Relaxed structures from a DFT study of these cases:
- H2 adsorbed on Cu2O(100) with 5.6 bridging OH per nm² (a model of copper's native oxide), carrying the product of Ru(tmm)(CO)3 → Ru(tmm)(CO)2* + CO
- the reaction Ru(tmm)(CO)2* + H2 → Ru(tmm)(CO)2(H2) (which leaves the surface) on Cu2O(100) with 5.6 bridging OH per nm² (a model of copper's native oxide), carrying the product of Ru(tmm)(CO)3 → Ru(tmm)(CO)2* + CO
- the reaction Ru(tmm)(CO)2* + H2 → RuH(CO)2(tmm·H)* on Cu2O(100) with 5.6 bridging OH per nm² (a model of copper's native oxide), carrying the product of Ru(tmm)(CO)3 → Ru(tmm)(CO)2* + CO
- the reaction Ru(tmm)(CO)2* + H2 → Ru(tmm)(CO)(H2)* + CO on Cu2O(100) with 5.6 bridging OH per nm² (a model of copper's native oxide), carrying the product of Ru(tmm)(CO)3 → Ru(tmm)(CO)2* + CO

They can include metastable forms and reference structures, such as a clean host or a free molecule. Learned potentials proposed many of the starting structures, and made any amorphous part.

A slab (C6Cu64H24O42Ru), relaxed in r2SCAN+rVV10 with the first 56 atoms held:
137
Lattice="11.9648 0 0 0 11.9648 0 0 0 30" pbc="T T F"
H 2.984 0.804 6.008
H 8.967 0.816 6.012
H 5.975 3.802 6.002
H 11.955 3.81 6.005
H 2.991 6.791 6.003
H 8.97 6.787 6
H 5.982 9.79 6.003
H 11.963 9.783 6.015
O 5.976 2.989 6.521
O 11.957 2.994 6.521
O 2.989 5.976 6.522
O 8.971 5.975 6.521
O 5.98 8.975 6.521
O 11.962 8.967 6.53
O 2.984 11.954 6.526
O 8.966 11.963 6.525
Cu 1.565 0.014 7.71
Cu 4.402 0.014 7.711
Cu 7.549 0.019 7.712
Cu 10.384 0.017 7.71
Cu 1.411 3.013 7.706
Cu 4.558 3.011 7.706
Cu 7.394 3.013 7.707
Cu 10.54 3.014 7.707
Cu 1.57 6.001 7.707
Cu 4.406 5.999 7.709
Cu 7.552 5.999 7.706
Cu 10.388 6.001 7.708
Cu 1.416 8.988 7.714
Cu 4.563 8.997 7.707
Cu 7.397 8.995 7.708
Cu 10.542 8.988 7.713
O 5.975 0.001 8.656
O 2.984 2.989 8.651
O 8.967 2.991 8.653
O 5.98 5.982 8.652
O 11.962 5.983 8.652
O 2.992 8.972 8.655
O 8.968 8.971 8.656
O 11.957 11.963 8.655
Cu 2.983 1.487 9.713
Cu 5.978 1.505 9.71
Cu 8.969 1.488 9.714
Cu 11.959 1.503 9.708
Cu 2.985 4.491 9.708
Cu 5.98 4.481 9.716
Cu 8.97 4.493 9.71
Cu 11.96 4.482 9.714
Cu 2.989 7.469 9.715
Cu 5.978 7.486 9.708
Cu 8.969 7.469 9.718
Cu 11.961 7.485 9.71
Cu 2.986 10.476 9.71
Cu 5.977 10.463 9.717
Cu 8.969 10.476 9.71
Cu 11.958 10.46 9.715
O 0.004 2.99 10.791
O 5.96 2.99 10.792
O 2.998 5.977 10.79
O 8.956 5.979 10.791
O 6.002 8.971 10.793
O 11.951 8.97 10.79
O 3.005 11.961 10.791
O 8.955 11.96 10.786
Cu 10.455 0.034 11.844
Cu 1.495 8.975 11.836
Cu 1.508 0.041 11.854
Cu 4.492 0.002 11.874
Cu 1.488 2.987 11.879
Cu 4.48 2.984 11.882
Cu 7.454 2.991 11.863
Cu 10.469 2.997 11.856
Cu 1.503 5.941 11.858
Cu 10.451 5.941 11.858
Cu 4.488 5.974 11.869
Cu 7.476 5.976 11.878
Cu 7.485 8.947 11.885
Cu 4.5 8.974 11.853
Cu 10.479 8.951 11.892
Cu 7.479 11.958 11.878
O 5.988 0.005 12.945
O 11.961 0.091 12.895
O 8.963 2.997 12.91
O 11.959 5.909 12.908
O 5.982 5.977 12.943
O 2.991 8.982 12.905
O 2.984 2.977 12.951
O 8.983 8.922 12.956
Cu 3.007 7.406 13.849
Cu 0.027 7.519 13.782
Cu 0.062 10.45 13.771
Cu 2.97 1.407 13.901
Cu 9.029 1.427 13.856
Cu 5.983 1.574 13.895
Cu 11.94 1.625 13.905
Cu 5.981 4.407 13.893
Cu 11.932 4.381 13.922
Cu 2.986 4.558 13.884
Cu 8.983 4.551 13.887
Cu 9.044 7.368 13.931
Cu 5.923 7.549 13.887
Cu 5.921 10.395 13.882
Cu 9.031 10.521 13.857
Cu 3 10.556 13.86
O 0.248 8.99 14.929
O 2.933 5.997 15.042
O 5.8 8.973 15.044
O 9.003 11.961 15.012
O 5.923 2.991 15.076
O 11.847 2.996 15.139
O 8.944 5.943 15.095
O 2.915 11.946 15.082
H 1.176 8.954 15.206
H 6.712 2.992 15.633
H 3.72 6.001 15.602
H 9.795 11.901 15.565
H 3.712 11.95 15.628
H 0.655 3.005 15.717
H 9.696 5.887 15.699
H 6.55 8.99 15.656
H 0.383 11.84 16.397
H 8.593 2.393 16.546
O 8.184 9.24 16.733
C 9.341 9.251 16.657
Ru 11.194 9.233 16.925
H 8.515 3.004 16.968
H 1.963 10.09 17.118
C 11.634 11.466 17.128
C 11.183 7.389 17.252
H 10.79 0.146 17.351
O 11.129 6.256 17.464
C 1.227 9.748 17.842
C 0.146 10.615 18.168
H 1.572 9.034 18.579
C 11.068 9.987 18.944
H 10.171 10.558 19.159
H 11.352 9.27 19.704

A slab (C6Cu64H24O42Ru), relaxed in r2SCAN+rVV10 with the first 56 atoms held:
137
Lattice="11.9648 0 0 0 11.9648 0 0 0 30" pbc="T T F"
H 2.984 0.804 6.008
H 8.967 0.816 6.012
H 5.975 3.802 6.002
H 11.955 3.81 6.005
H 2.991 6.791 6.003
H 8.97 6.787 6
H 5.982 9.79 6.003
H 11.963 9.783 6.015
O 5.976 2.989 6.521
O 11.957 2.994 6.521
O 2.989 5.976 6.522
O 8.971 5.975 6.521
O 5.98 8.975 6.521
O 11.962 8.967 6.53
O 2.984 11.954 6.526
O 8.966 11.963 6.525
Cu 1.565 0.014 7.71
Cu 4.402 0.014 7.711
Cu 7.549 0.019 7.712
Cu 10.384 0.017 7.71
Cu 1.411 3.013 7.706
Cu 4.558 3.011 7.706
Cu 7.394 3.013 7.707
Cu 10.54 3.014 7.707
Cu 1.57 6.001 7.707
Cu 4.406 5.999 7.709
Cu 7.552 5.999 7.706
Cu 10.388 6.001 7.708
Cu 1.416 8.988 7.714
Cu 4.563 8.997 7.707
Cu 7.397 8.995 7.708
Cu 10.542 8.988 7.713
O 5.975 0.001 8.656
O 2.984 2.989 8.651
O 8.967 2.991 8.653
O 5.98 5.982 8.652
O 11.962 5.983 8.652
O 2.992 8.972 8.655
O 8.968 8.971 8.656
O 11.957 11.963 8.655
Cu 2.983 1.487 9.713
Cu 5.978 1.505 9.71
Cu 8.969 1.488 9.714
Cu 11.959 1.503 9.708
Cu 2.985 4.491 9.708
Cu 5.98 4.481 9.716
Cu 8.97 4.493 9.71
Cu 11.96 4.482 9.714
Cu 2.989 7.469 9.715
Cu 5.978 7.486 9.708
Cu 8.969 7.469 9.718
Cu 11.961 7.485 9.71
Cu 2.986 10.476 9.71
Cu 5.977 10.463 9.717
Cu 8.969 10.476 9.71
Cu 11.958 10.46 9.715
O 0.007 2.99 10.791
O 5.963 2.99 10.792
O 2.995 5.977 10.79
O 8.955 5.979 10.791
O 6.005 8.971 10.793
O 11.952 8.97 10.79
O 3.002 11.962 10.791
O 8.954 11.96 10.786
Cu 10.452 0.034 11.845
Cu 1.497 8.977 11.834
Cu 1.506 0.043 11.854
Cu 4.49 0.002 11.872
Cu 1.491 2.988 11.879
Cu 4.484 2.985 11.883
Cu 7.457 2.993 11.863
Cu 10.473 2.997 11.858
Cu 1.5 5.941 11.858
Cu 10.449 5.943 11.857
Cu 4.486 5.975 11.868
Cu 7.475 5.978 11.878
Cu 7.487 8.947 11.886
Cu 4.502 8.974 11.852
Cu 10.482 8.953 11.893
Cu 7.477 11.957 11.876
O 5.986 0.006 12.943
O 11.958 0.093 12.895
O 8.966 3.001 12.911
O 11.956 5.91 12.908
O 5.981 5.978 12.941
O 2.993 8.984 12.903
O 2.988 2.979 12.952
O 8.986 8.923 12.957
Cu 3.008 7.408 13.849
Cu 0.029 7.52 13.78
Cu 0.062 10.451 13.768
Cu 2.97 1.408 13.902
Cu 9.016 1.439 13.87
Cu 5.988 1.576 13.893
Cu 11.947 1.626 13.907
Cu 5.984 4.407 13.891
Cu 11.942 4.382 13.922
Cu 8.978 4.545 13.898
Cu 2.985 4.559 13.885
Cu 9.043 7.367 13.931
Cu 5.922 7.55 13.886
Cu 5.923 10.396 13.881
Cu 9.025 10.523 13.855
Cu 3 10.556 13.859
O 0.252 8.992 14.924
O 2.931 5.999 15.042
O 5.8 8.975 15.042
O 8.983 11.963 15.009
O 5.937 2.991 15.077
O 11.863 2.998 15.139
O 8.935 5.944 15.096
O 2.916 11.946 15.081
H 1.182 8.957 15.198
H 6.732 2.995 15.623
H 3.713 6.003 15.608
H 9.765 11.908 15.576
H 3.712 11.951 15.627
H 0.674 3.007 15.714
H 9.68 5.888 15.709
H 6.55 8.989 15.655
H 0.367 11.831 16.41
C 9.34 9.228 16.649
O 8.182 9.219 16.731
Ru 11.192 9.215 16.918
H 1.953 10.086 17.123
C 11.618 11.448 17.136
C 11.196 7.37 17.241
H 10.768 0.121 17.361
O 11.159 6.236 17.453
C 1.219 9.735 17.844
C 0.132 10.594 18.173
H 1.566 9.019 18.577
C 11.055 9.955 18.942
H 8.448 7.589 19.159
H 10.154 10.518 19.156
H 8.766 7.002 19.483
H 11.339 9.232 19.697

A slab (C6Cu64H22O42Ru), relaxed in r2SCAN+rVV10 with the first 56 atoms held:
135
Lattice="11.9648 0 0 0 11.9648 0 0 0 30" pbc="T T F"
H 2.984 0.804 6.008
H 8.967 0.816 6.012
H 5.975 3.802 6.002
H 11.955 3.81 6.005
H 2.991 6.791 6.003
H 8.97 6.787 6
H -0.001 9.783 6.015
H 5.982 9.79 6.003
O 5.976 2.989 6.521
O 11.957 2.994 6.521
O 2.989 5.976 6.522
O 8.971 5.975 6.521
O 5.98 8.975 6.521
O 11.962 8.967 6.53
O 2.984 11.954 6.526
O 8.966 11.963 6.525
Cu 1.565 0.014 7.71
Cu 4.402 0.014 7.711
Cu 7.549 0.019 7.712
Cu 10.384 0.017 7.71
Cu 1.411 3.013 7.706
Cu 4.558 3.011 7.706
Cu 7.394 3.013 7.707
Cu 10.54 3.014 7.707
Cu 1.57 6.001 7.706
Cu 4.406 5.999 7.708
Cu 7.552 5.999 7.706
Cu 10.388 6.001 7.708
Cu 1.416 8.988 7.714
Cu 4.563 8.997 7.706
Cu 7.397 8.995 7.708
Cu 10.542 8.988 7.713
O 5.975 0.001 8.656
O 2.984 2.988 8.651
O 8.967 2.99 8.653
O 5.98 5.982 8.652
O 11.962 5.983 8.652
O 2.992 8.972 8.655
O 8.968 8.971 8.656
O 11.957 11.963 8.655
Cu 2.983 1.487 9.714
Cu 5.978 1.505 9.71
Cu 8.969 1.488 9.714
Cu 11.958 1.503 9.708
Cu 2.985 4.491 9.708
Cu 5.98 4.481 9.716
Cu 8.97 4.493 9.71
Cu 11.96 4.482 9.714
Cu 2.989 7.469 9.715
Cu 5.978 7.486 9.708
Cu 8.969 7.469 9.718
Cu 11.961 7.485 9.71
Cu 2.986 10.476 9.71
Cu 5.977 10.464 9.718
Cu 8.969 10.476 9.71
Cu 11.958 10.46 9.715
O 0.008 2.989 10.786
O 5.994 2.991 10.792
O 2.997 5.977 10.793
O 8.968 5.978 10.792
O 0.011 8.97 10.79
O 5.993 8.97 10.791
O 2.946 11.962 10.79
O 8.948 11.962 10.788
Cu 7.431 11.959 11.829
Cu 1.503 2.989 11.856
Cu 4.501 2.987 11.864
Cu 7.488 3.011 11.867
Cu 10.497 2.996 11.876
Cu 1.505 5.978 11.869
Cu 4.492 5.975 11.87
Cu 7.486 5.975 11.88
Cu 10.46 5.979 11.864
Cu 7.487 8.942 11.865
Cu 1.506 8.965 11.86
Cu 4.502 8.966 11.866
Cu 10.498 8.958 11.879
Cu 1.454 11.96 11.868
Cu 4.442 11.959 11.854
Cu 10.425 11.959 11.88
O 3.001 2.991 12.924
O 8.995 3.023 12.928
O 5.99 5.974 12.944
O 11.961 5.982 12.924
O 8.994 8.928 12.927
O 3.003 8.961 12.928
O 5.943 11.958 12.909
O 11.921 11.959 12.94
Cu 8.78 1.443 13.829
Cu 0.11 1.597 13.833
Cu 0.109 10.357 13.835
Cu 8.779 10.509 13.825
Cu 2.985 1.412 13.867
Cu 5.929 1.565 13.866
Cu 0.071 4.415 13.876
Cu 5.959 4.403 13.896
Cu 3.023 4.565 13.872
Cu 8.987 4.572 13.908
Cu 3.023 7.387 13.875
Cu 8.984 7.379 13.907
Cu 0.072 7.547 13.88
Cu 5.964 7.546 13.894
Cu 5.934 10.385 13.866
Cu 2.987 10.541 13.869
O 8.489 11.958 14.919
O 0.14 2.995 15.061
O 5.847 2.977 15.059
O 3 5.975 15.071
O 8.945 5.975 15.106
O 0.141 8.964 15.07
O 5.858 8.973 15.058
O 2.933 11.96 15.059
H 1.003 3.006 15.496
H 1.006 8.953 15.5
H 3.821 5.974 15.58
H 9.749 5.977 15.64
H 3.739 11.961 15.591
H 6.599 2.947 15.665
H 6.615 9 15.657
H 9.059 11.956 15.704
H 11.144 0.95 16.114
H 11.175 11.07 16.089
C 11.145 0.02 16.675
O 8.019 9.618 17.248
O 7.936 2.26 17.307
C 8.564 1.383 17.711
C 8.615 10.506 17.675
C 11.753 0.013 17.992
H 11.633 9.823 18.101
H 11.562 2.159 18.16
Ru 9.703 11.94 18.251
C 11.522 1.222 18.701
C 11.563 10.742 18.668
H 11.776 10.678 19.73
H 11.733 1.265 19.764

A slab (C6Cu64H24O42Ru), relaxed in r2SCAN+rVV10 with the first 56 atoms held:
137
Lattice="11.9648 0 0 0 11.9648 0 0 0 30" pbc="T T F"
H 2.984 0.804 6.008
H 8.967 0.816 6.012
H 5.975 3.802 6.002
H 11.955 3.81 6.005
H 2.991 6.791 6.003
H 8.97 6.787 6
H -0.001 9.783 6.015
H 5.982 9.79 6.003
O 5.976 2.989 6.521
O 11.957 2.994 6.521
O 2.989 5.976 6.522
O 8.971 5.975 6.521
O 5.98 8.975 6.521
O 11.962 8.967 6.53
O 2.984 11.954 6.526
O 8.966 11.963 6.525
Cu 1.565 0.014 7.71
Cu 4.402 0.014 7.711
Cu 7.549 0.019 7.712
Cu 10.384 0.017 7.71
Cu 1.411 3.013 7.706
Cu 4.558 3.011 7.706
Cu 7.394 3.013 7.707
Cu 10.54 3.014 7.707
Cu 1.57 6.001 7.706
Cu 4.406 5.999 7.708
Cu 7.552 5.999 7.706
Cu 10.388 6.001 7.708
Cu 1.416 8.988 7.714
Cu 4.563 8.997 7.706
Cu 7.397 8.995 7.708
Cu 10.542 8.988 7.713
O 5.975 0.001 8.656
O 2.984 2.988 8.651
O 8.967 2.99 8.653
O 5.98 5.982 8.652
O 11.962 5.983 8.652
O 2.992 8.972 8.655
O 8.968 8.971 8.656
O 11.957 11.963 8.655
Cu 2.983 1.487 9.714
Cu 5.978 1.505 9.71
Cu 8.969 1.488 9.714
Cu 11.958 1.503 9.708
Cu 2.985 4.491 9.708
Cu 5.98 4.481 9.716
Cu 8.97 4.493 9.71
Cu 11.96 4.482 9.714
Cu 2.989 7.469 9.715
Cu 5.978 7.486 9.708
Cu 8.969 7.469 9.718
Cu 11.961 7.485 9.71
Cu 2.986 10.476 9.71
Cu 5.977 10.464 9.718
Cu 8.969 10.476 9.71
Cu 11.958 10.46 9.715
O 0.009 2.991 10.789
O 5.961 2.99 10.791
O 2.977 5.977 10.792
O 8.966 5.978 10.791
O 6.014 8.971 10.793
O 11.953 8.971 10.79
O 3.009 11.961 10.791
O 8.942 11.96 10.786
Cu 1.508 0.036 11.846
Cu 10.444 0.025 11.839
Cu 1.498 8.972 11.835
Cu 4.51 8.967 11.849
Cu 1.491 2.992 11.881
Cu 4.481 2.987 11.883
Cu 7.456 2.978 11.859
Cu 10.475 2.987 11.854
Cu 1.488 5.957 11.872
Cu 4.475 5.972 11.86
Cu 7.479 5.973 11.869
Cu 10.455 5.955 11.868
Cu 7.495 8.95 11.889
Cu 10.486 8.957 11.899
Cu 4.494 11.962 11.876
Cu 7.471 11.952 11.883
O 11.956 0.076 12.88
O 8.967 2.965 12.904
O 11.951 5.949 12.935
O 5.977 5.97 12.923
O 2.999 8.971 12.898
O 2.987 2.984 12.954
O 8.991 8.928 12.964
O 5.983 11.961 12.957
Cu 0.035 7.556 13.819
Cu 0.072 10.43 13.753
Cu 3.013 10.546 13.848
Cu 2.977 1.409 13.896
Cu 9.013 1.413 13.879
Cu 5.988 1.572 13.897
Cu 11.945 1.61 13.889
Cu 5.987 4.404 13.88
Cu 11.934 4.394 13.911
Cu 8.969 4.519 13.876
Cu 2.985 4.563 13.89
Cu 3.016 7.4 13.853
Cu 9.028 7.354 13.912
Cu 5.935 7.537 13.878
Cu 5.934 10.383 13.889
Cu 9.031 10.525 13.869
O 0.285 9.02 14.97
O 5.831 8.955 15.046
O 8.979 11.95 15.041
O 5.946 2.994 15.075
O 11.854 2.99 15.109
O 8.923 5.921 15.069
O 2.937 5.998 15.053
O 2.919 11.94 15.062
H 1.233 8.978 15.175
H 6.748 3 15.612
H 3.724 5.999 15.612
H 6.594 8.961 15.642
H 3.701 11.94 15.628
H 9.752 11.922 15.618
H 0.657 3.002 15.692
H 9.681 5.864 15.665
H 0.231 11.367 16.138
O 8.282 9.103 16.685
C 9.439 9.086 16.714
H 1.952 9.612 16.845
C 11.348 7.162 17.147
Ru 11.268 9.027 17.081
C 11.744 11.235 17.122
O 11.355 6.008 17.186
H 11.036 0.036 17.424
C 1.387 9.532 17.772
C 0.517 10.585 18.135
H 1.878 8.971 18.556
H 10.724 8.954 18.55
C 0.252 10.888 19.581
H 11.201 11.251 19.736
H 0.945 11.673 19.899
H 0.419 10.015 20.21

A slab (C6Cu64H24O42Ru), relaxed in r2SCAN+rVV10 with the first 56 atoms held:
137
Lattice="11.9648 0 0 0 11.9648 0 0 0 30" pbc="T T F"
H 2.984 0.804 6.008
H 8.967 0.816 6.012
H 5.975 3.802 6.002
H 11.955 3.81 6.005
H 2.991 6.791 6.003
H 8.97 6.787 6
H 5.982 9.79 6.003
H 11.963 9.783 6.015
O 5.976 2.989 6.521
O 11.957 2.994 6.521
O 2.989 5.976 6.522
O 8.971 5.975 6.521
O 5.98 8.975 6.521
O 11.962 8.967 6.53
O 2.984 11.954 6.526
O 8.966 11.963 6.525
Cu 1.565 0.014 7.71
Cu 4.402 0.014 7.711
Cu 7.549 0.019 7.712
Cu 10.384 0.017 7.71
Cu 1.411 3.013 7.706
Cu 4.558 3.011 7.706
Cu 7.394 3.013 7.707
Cu 10.54 3.014 7.707
Cu 1.57 6.001 7.707
Cu 4.406 5.999 7.709
Cu 7.552 5.999 7.706
Cu 10.388 6.001 7.708
Cu 1.416 8.988 7.714
Cu 4.563 8.997 7.707
Cu 7.397 8.995 7.708
Cu 10.542 8.988 7.713
O 5.975 0.001 8.656
O 2.984 2.989 8.651
O 8.967 2.991 8.653
O 5.98 5.982 8.652
O 11.962 5.983 8.652
O 2.992 8.972 8.655
O 8.968 8.971 8.656
O 11.957 11.963 8.655
Cu 2.983 1.487 9.713
Cu 5.978 1.505 9.71
Cu 8.969 1.488 9.714
Cu 11.959 1.503 9.708
Cu 2.985 4.491 9.708
Cu 5.98 4.481 9.716
Cu 8.97 4.493 9.71
Cu 11.96 4.482 9.714
Cu 2.989 7.469 9.715
Cu 5.978 7.486 9.708
Cu 8.969 7.469 9.718
Cu 11.961 7.485 9.71
Cu 2.986 10.476 9.71
Cu 5.977 10.463 9.717
Cu 8.969 10.476 9.71
Cu 11.958 10.46 9.715
O 0.007 2.99 10.791
O 5.963 2.99 10.792
O 2.994 5.977 10.79
O 8.958 5.979 10.791
O 6.004 8.97 10.793
O 11.95 8.97 10.79
O 3.002 11.961 10.791
O 8.953 11.96 10.786
Cu 10.452 0.036 11.845
Cu 1.495 8.974 11.836
Cu 1.504 0.043 11.853
Cu 4.49 -0.001 11.872
Cu 1.491 2.986 11.88
Cu 4.484 2.982 11.884
Cu 7.456 2.992 11.864
Cu 10.474 2.997 11.858
Cu 1.501 5.941 11.86
Cu 10.452 5.942 11.858
Cu 4.486 5.972 11.866
Cu 7.475 5.975 11.875
Cu 7.487 8.946 11.886
Cu 4.502 8.973 11.854
Cu 10.48 8.952 11.893
Cu 7.474 11.957 11.873
O 5.985 0 12.943
O 11.957 0.092 12.895
O 8.967 3.004 12.911
O 11.957 5.909 12.911
O 5.981 5.972 12.938
O 2.991 8.981 12.904
O 2.988 2.978 12.952
O 8.985 8.923 12.957
Cu 3.006 7.405 13.849
Cu 0.026 7.519 13.785
Cu 0.056 10.45 13.77
Cu 2.974 1.407 13.902
Cu 9.006 1.442 13.869
Cu 5.994 1.58 13.88
Cu 11.946 1.626 13.906
Cu 5.988 4.404 13.893
Cu 11.941 4.38 13.924
Cu 8.978 4.547 13.901
Cu 2.989 4.558 13.886
Cu 9.041 7.368 13.933
Cu 5.928 7.542 13.885
Cu 5.932 10.38 13.868
Cu 9.019 10.525 13.854
Cu 3.002 10.553 13.858
O 0.245 8.992 14.929
O 8.968 0.001 15.008
O 2.938 5.997 15.044
O 5.816 8.966 15.044
O 5.947 2.988 15.077
O 11.862 2.996 15.141
O 8.936 5.946 15.099
O 2.917 11.944 15.077
H 1.175 8.958 15.205
H 6.749 2.988 15.615
H 3.727 6.005 15.6
H 6.573 8.978 15.647
H 3.711 11.944 15.627
H 9.748 11.913 15.577
H 0.674 3.004 15.714
H 9.681 5.892 15.71
H 0.396 11.845 16.379
H 5.665 11.53 16.554
O 8.184 9.261 16.74
C 9.341 9.27 16.66
Ru 11.194 9.249 16.925
H 5.431 0.125 16.989
H 1.97 10.095 17.111
C 11.646 11.48 17.114
H 10.806 0.167 17.335
C 11.175 7.407 17.265
O 11.117 6.275 17.486
C 1.233 9.76 17.837
C 0.156 10.633 18.159
H 1.573 9.046 18.576
C 11.075 10.015 18.94
H 10.183 10.592 19.153
H 11.357 9.3 19.703

A slab (C6Cu64H24O42Ru), relaxed in r2SCAN+rVV10 with the first 56 atoms held:
137
Lattice="11.9648 0 0 0 11.9648 0 0 0 30" pbc="T T F"
H 2.984 0.804 6.008
H 8.967 0.816 6.012
H 5.975 3.802 6.002
H 11.955 3.81 6.005
H 2.991 6.791 6.003
H 8.97 6.787 6
H 5.982 9.79 6.003
H 11.963 9.783 6.015
O 5.976 2.989 6.521
O 11.957 2.994 6.521
O 2.989 5.976 6.522
O 8.971 5.975 6.521
O 5.98 8.975 6.521
O 11.962 8.967 6.53
O 2.984 11.954 6.526
O 8.966 11.963 6.525
Cu 1.565 0.014 7.71
Cu 4.402 0.014 7.711
Cu 7.549 0.019 7.712
Cu 10.384 0.017 7.71
Cu 1.411 3.013 7.706
Cu 4.558 3.011 7.706
Cu 7.394 3.013 7.707
Cu 10.54 3.014 7.707
Cu 1.57 6.001 7.707
Cu 4.406 5.999 7.709
Cu 7.552 5.999 7.706
Cu 10.388 6.001 7.708
Cu 1.416 8.988 7.714
Cu 4.563 8.997 7.707
Cu 7.397 8.995 7.708
Cu 10.542 8.988 7.713
O 5.975 0.001 8.656
O 2.984 2.989 8.651
O 8.967 2.991 8.653
O 5.98 5.982 8.652
O 11.962 5.983 8.652
O 2.992 8.972 8.655
O 8.968 8.971 8.656
O 11.957 11.963 8.655
Cu 2.983 1.487 9.713
Cu 5.978 1.505 9.71
Cu 8.969 1.488 9.714
Cu 11.959 1.503 9.708
Cu 2.985 4.491 9.708
Cu 5.98 4.481 9.716
Cu 8.97 4.493 9.71
Cu 11.96 4.482 9.714
Cu 2.989 7.469 9.715
Cu 5.978 7.486 9.708
Cu 8.969 7.469 9.718
Cu 11.961 7.485 9.71
Cu 2.986 10.476 9.71
Cu 5.977 10.463 9.717
Cu 8.969 10.476 9.71
Cu 11.958 10.46 9.715
O 0.006 2.99 10.791
O 5.963 2.99 10.792
O 2.994 5.978 10.79
O 8.955 5.979 10.791
O 6.005 8.971 10.793
O 11.953 8.97 10.79
O 3.004 11.961 10.791
O 8.953 11.96 10.786
Cu 10.452 0.037 11.844
Cu 1.499 8.976 11.834
Cu 1.507 0.045 11.853
Cu 4.491 0.002 11.873
Cu 1.491 2.988 11.879
Cu 4.483 2.985 11.883
Cu 7.456 2.99 11.864
Cu 10.473 2.996 11.858
Cu 1.499 5.941 11.858
Cu 10.449 5.941 11.858
Cu 4.485 5.974 11.868
Cu 7.474 5.977 11.877
Cu 7.488 8.948 11.887
Cu 4.503 8.974 11.853
Cu 10.482 8.952 11.892
Cu 7.476 11.956 11.877
O 5.985 0.004 12.945
O 11.958 0.099 12.893
O 8.966 2.995 12.911
O 11.955 5.909 12.909
O 5.979 5.976 12.941
O 2.993 8.984 12.904
O 2.988 2.979 12.952
O 8.987 8.923 12.957
Cu 3.008 7.407 13.849
Cu 0.032 7.521 13.777
Cu 0.062 10.456 13.764
Cu 2.972 1.408 13.902
Cu 9.018 1.435 13.873
Cu 5.989 1.575 13.894
Cu 11.945 1.628 13.909
Cu 5.983 4.406 13.891
Cu 11.938 4.381 13.924
Cu 8.974 4.54 13.898
Cu 2.987 4.559 13.886
Cu 9.038 7.363 13.926
Cu 5.924 7.548 13.886
Cu 5.925 10.394 13.883
Cu 9.032 10.522 13.857
Cu 3.002 10.558 13.858
O 0.259 8.996 14.918
O 2.929 5.999 15.042
O 5.808 8.973 15.045
O 8.991 11.959 15.015
O 5.938 2.99 15.078
O 11.859 2.998 15.143
O 8.926 5.941 15.093
O 2.92 11.947 15.082
H 1.19 8.963 15.188
H 6.734 2.994 15.623
H 3.708 6.005 15.612
H 9.775 11.909 15.578
H 3.718 11.95 15.625
H 0.67 3.008 15.717
H 9.67 5.888 15.707
H 6.562 8.986 15.651
H 0.378 11.814 16.438
C 9.365 9.208 16.647
O 8.207 9.206 16.721
Ru 11.216 9.191 16.919
H 1.977 10.074 17.135
C 11.23 7.341 17.22
C 11.632 11.42 17.162
H 10.778 0.085 17.392
O 11.203 6.204 17.421
C 1.243 9.709 17.85
C 0.151 10.557 18.189
H 1.594 8.985 18.574
H 8.25 7.2 18.777
C 11.078 9.904 18.951
H 8.644 6.653 19.087
H 10.175 10.46 19.174
H 11.368 9.175 19.698
